Relaxed surfaces of AsTi3Ge3Sb2 (P4/nmm)

Miller indices refer to the conventional cell with roughly a = 3.6 Å, c = 24.4 Å. A slab's termination, or an adsorbate's site, needn't be the most stable one. Unless it was free, the lattice is the bulk crystal's, which may come from another functional.

A (001) slab (2 As, 6 Ge, 4 Sb and 6 Ti atoms), relaxed in r2SCAN:
18
Lattice="3.6515 0 0 0 3.6515 0 0 0 37.2153" pbc="T T F"
As 2.739 2.739 7.503
Ti 0.913 0.913 8.226
Ge 2.739 0.913 10.348
Ge 0.913 2.739 10.348
Ti 2.739 2.739 12.354
Sb 0.913 0.913 13.503
Sb 2.739 2.739 15.418
Ti 0.913 0.913 16.564
Ge 2.739 0.913 18.608
Ge 0.913 2.739 18.608
Ti 2.739 2.739 20.652
Sb 0.913 0.913 21.797
Sb 2.739 2.739 23.712
Ti 0.913 0.913 24.862
Ge 2.739 0.913 26.867
Ge 0.913 2.739 26.867
Ti 2.739 2.739 28.989
As 0.913 0.913 29.712

A (001) slab with F added as an adsorbate (8 As, 1 F, 24 Ge, 16 Sb and 24 Ti atoms), relaxed in r2SCAN with the first 40 atoms held:
73
Lattice="7.303 0 0 0 7.303 0 0 0 37.2153" pbc="T T F"
As 2.739 2.739 6.253
As 6.39 2.739 6.253
As 2.739 6.39 6.253
As 6.39 6.39 6.253
Ti 0.913 0.913 6.976
Ti 4.564 0.913 6.976
Ti 0.913 4.564 6.976
Ti 4.564 4.564 6.976
Ge 2.739 0.913 9.098
Ge 6.39 0.913 9.098
Ge 0.913 2.739 9.098
Ge 4.564 2.739 9.098
Ge 2.739 4.564 9.098
Ge 6.39 4.564 9.098
Ge 0.913 6.39 9.098
Ge 4.564 6.39 9.098
Ti 2.739 2.739 11.104
Ti 6.39 2.739 11.104
Ti 2.739 6.39 11.104
Ti 6.39 6.39 11.104
Sb 0.913 0.913 12.253
Sb 4.564 0.913 12.253
Sb 0.913 4.564 12.253
Sb 4.564 4.564 12.253
Sb 2.739 2.739 14.168
Sb 6.39 2.739 14.168
Sb 2.739 6.39 14.168
Sb 6.39 6.39 14.168
Ti 0.913 0.913 15.314
Ti 4.564 0.913 15.314
Ti 0.913 4.564 15.314
Ti 4.564 4.564 15.314
Ge 2.739 0.913 17.358
Ge 6.39 0.913 17.358
Ge 0.913 2.739 17.358
Ge 4.564 2.739 17.358
Ge 2.739 4.564 17.358
Ge 6.39 4.564 17.358
Ge 0.913 6.39 17.358
Ge 4.564 6.39 17.358
Ti 2.738 2.739 19.402
Ti 6.391 2.739 19.402
Ti 2.739 6.389 19.403
Ti 6.389 6.389 19.403
Sb 4.564 0.915 20.544
Sb 4.564 4.563 20.549
Sb 0.913 0.913 20.551
Sb 0.913 4.564 20.551
Sb 2.738 2.74 22.459
Sb 6.391 2.74 22.459
Sb 2.741 6.387 22.46
Sb 6.387 6.387 22.46
Ti 0.913 0.903 23.614
Ti 4.564 0.914 23.598
Ti 0.913 4.572 23.627
Ti 4.564 4.565 23.635
Ge 2.741 0.914 25.632
Ge 6.388 0.914 25.632
Ge 0.913 2.715 25.604
Ge 4.564 2.743 25.617
Ge 4.564 6.39 25.591
Ge 2.717 4.566 25.675
Ge 6.411 4.566 25.675
Ge 0.913 6.38 25.687
Ti 2.697 2.668 27.74
Ti 6.432 2.668 27.74
Ti 2.888 6.488 27.763
Ti 6.241 6.488 27.763
As 4.564 4.535 28.388
As 4.564 0.997 28.546
F 0.913 3.538 28.48
As 0.913 0.936 28.824
As 0.913 5.979 29.355

A (001) slab with F added as an adsorbate (8 As, 1 F, 24 Ge, 16 Sb and 24 Ti atoms), relaxed in r2SCAN with the first 40 atoms held:
73
Lattice="7.303 0 0 0 7.303 0 0 0 37.2153" pbc="T T F"
As 2.739 2.739 6.253
As 6.39 2.739 6.253
As 2.739 6.39 6.253
As 6.39 6.39 6.253
Ti 0.913 0.913 6.976
Ti 4.564 0.913 6.976
Ti 0.913 4.564 6.976
Ti 4.564 4.564 6.976
Ge 2.739 0.913 9.098
Ge 6.39 0.913 9.098
Ge 0.913 2.739 9.098
Ge 4.564 2.739 9.098
Ge 2.739 4.564 9.098
Ge 6.39 4.564 9.098
Ge 0.913 6.39 9.098
Ge 4.564 6.39 9.098
Ti 2.739 2.739 11.104
Ti 6.39 2.739 11.104
Ti 2.739 6.39 11.104
Ti 6.39 6.39 11.104
Sb 0.913 0.913 12.253
Sb 4.564 0.913 12.253
Sb 0.913 4.564 12.253
Sb 4.564 4.564 12.253
Sb 2.739 2.739 14.168
Sb 6.39 2.739 14.168
Sb 2.739 6.39 14.168
Sb 6.39 6.39 14.168
Ti 0.913 0.913 15.314
Ti 4.564 0.913 15.314
Ti 0.913 4.564 15.314
Ti 4.564 4.564 15.314
Ge 2.739 0.913 17.358
Ge 6.39 0.913 17.358
Ge 0.913 2.739 17.358
Ge 4.564 2.739 17.358
Ge 2.739 4.564 17.358
Ge 6.39 4.564 17.358
Ge 0.913 6.39 17.358
Ge 4.564 6.39 17.358
Ti 2.739 2.739 19.405
Ti 6.39 2.739 19.402
Ti 2.739 6.39 19.402
Ti 6.39 6.39 19.402
Sb 0.911 0.911 20.547
Sb 4.566 0.911 20.547
Sb 0.911 4.566 20.547
Sb 4.566 4.566 20.547
Sb 2.739 2.739 22.465
Sb 6.39 2.739 22.456
Sb 2.739 6.39 22.456
Sb 6.39 6.39 22.48
Ti 0.922 0.922 23.617
Ti 4.555 0.922 23.617
Ti 0.922 4.555 23.617
Ti 4.555 4.555 23.617
Ge 2.739 0.915 25.642
Ge 6.39 0.915 25.592
Ge 0.915 2.739 25.642
Ge 4.563 2.739 25.642
Ge 2.739 4.563 25.642
Ge 6.39 4.562 25.592
Ge 0.915 6.39 25.592
Ge 4.562 6.39 25.592
Ti 6.39 2.739 27.742
Ti 2.739 6.39 27.742
Ti 6.39 6.39 27.681
Ti 2.739 2.739 28.09
As 0.855 0.855 28.422
As 4.622 0.855 28.422
As 0.855 4.622 28.422
As 4.622 4.622 28.422
F 2.739 2.739 29.905

A (001) slab (8 As, 24 Ge, 16 Sb and 24 Ti atoms), relaxed in r2SCAN with the first 40 atoms held:
72
Lattice="7.303 0 0 0 7.303 0 0 0 37.2153" pbc="T T F"
As 2.739 2.739 6.253
As 6.39 2.739 6.253
As 2.739 6.39 6.253
As 6.39 6.39 6.253
Ti 0.913 0.913 6.976
Ti 4.564 0.913 6.976
Ti 0.913 4.564 6.976
Ti 4.564 4.564 6.976
Ge 2.739 0.913 9.098
Ge 6.39 0.913 9.098
Ge 0.913 2.739 9.098
Ge 4.564 2.739 9.098
Ge 2.739 4.564 9.098
Ge 6.39 4.564 9.098
Ge 0.913 6.39 9.098
Ge 4.564 6.39 9.098
Ti 2.739 2.739 11.104
Ti 6.39 2.739 11.104
Ti 2.739 6.39 11.104
Ti 6.39 6.39 11.104
Sb 0.913 0.913 12.253
Sb 4.564 0.913 12.253
Sb 0.913 4.564 12.253
Sb 4.564 4.564 12.253
Sb 2.739 2.739 14.168
Sb 6.39 2.739 14.168
Sb 2.739 6.39 14.168
Sb 6.39 6.39 14.168
Ti 0.913 0.913 15.314
Ti 4.564 0.913 15.314
Ti 0.913 4.564 15.314
Ti 4.564 4.564 15.314
Ge 2.739 0.913 17.358
Ge 6.39 0.913 17.358
Ge 0.913 2.739 17.358
Ge 4.564 2.739 17.358
Ge 2.739 4.564 17.358
Ge 6.39 4.564 17.358
Ge 0.913 6.39 17.358
Ge 4.564 6.39 17.358
Ti 2.737 2.74 19.402
Ti 6.391 2.74 19.402
Ti 2.738 6.389 19.401
Ti 6.391 6.389 19.401
Sb 4.564 0.914 20.543
Sb 0.913 0.913 20.551
Sb 0.913 4.565 20.55
Sb 4.564 4.564 20.551
Sb 2.732 2.744 22.459
Sb 6.397 2.744 22.459
Sb 2.731 6.386 22.459
Sb 6.397 6.386 22.459
Ti 0.913 0.911 23.631
Ti 4.564 0.909 23.571
Ti 0.913 4.57 23.646
Ti 4.564 4.568 23.619
Ge 2.743 0.914 25.598
Ge 6.386 0.914 25.598
Ge 4.564 2.728 25.56
Ge 4.564 6.392 25.58
Ge 0.913 2.753 25.717
Ge 2.725 4.569 25.675
Ge 6.403 4.569 25.675
Ge 0.913 6.385 25.684
Ti 2.942 2.609 27.695
Ti 6.186 2.609 27.695
Ti 2.837 6.498 27.748
Ti 6.292 6.498 27.748
As 4.564 4.569 28.41
As 4.564 0.904 28.588
As 0.913 1.188 28.641
As 0.913 6.213 29.437
